Relaxed crystal structures

ScRe2O6 (P21/c), relaxed in r2SCAN+rVV10:
{"group": "P2_1/c", "cell": {"a": 7.468, "b": 4.799, "c": 5.605, "beta": 97.85}, "sites": [["Sc", "2a", 0, 0, 0], ["Re", "4e", 0.3506, 0.0093, 0.3725], ["O", "4e", 0.1182, 0.6764, 0.826], ["O", "4e", 0.2531, 0.2186, 0.0803], ["O", "4e", 0.4302, 0.734, 0.1572]]}

Sc4ZrO (C2/c), relaxed in r2SCAN+rVV10:
{"group": "C2/c", "cell": {"a": 14.271, "b": 5.669, "c": 6.047, "beta": 105.13}, "sites": [["Sc", "8f", 0.1006, 0.0988, 0.9374], ["Sc", "8f", 0.2029, 0.4337, 0.6573], ["Zr", "4e", 0, 0.3942, 0.25], ["O", "4c", 0.25, 0.25, 0]]}

Sc4ZrO (C2/m), relaxed in r2SCAN+rVV10:
{"group": "C2/m", "cell": {"a": 10.747, "b": 3.259, "c": 7.969, "beta": 122.34}, "sites": [["Sc", "4i", 0.2068, 0, 0.3065], ["Sc", "4i", 0.4136, 0, 0.1036], ["Zr", "2c", 0, 0, 0.5], ["O", "2a", 0, 0, 0]]}

Sc2BiO (P4/nmm), relaxed in r2SCAN+rVV10:
{"group": "P4/nmm", "origin": 2, "cell": {"a": 4.207, "c": 8.377}, "sites": [["Sc", "2a", 0.75, 0.25, 0], ["Sc", "2c", 0.25, 0.25, 0.327], ["Bi", "2c", 0.25, 0.25, 0.6871], ["O", "2c", 0.25, 0.25, 0.0679]]}

La4Zn2O (Fd-3m), relaxed in r2SCAN+rVV10:
{"group": "Fd-3m", "origin": 2, "cell": {"a": 14.048}, "sites": [["La", "48f", 0.3041, 0.125, 0.125], ["La", "16d", 0.5, 0.5, 0.5], ["Zn", "32e", 0.287, 0.287, 0.287], ["O", "16c", 0, 0, 0]]}
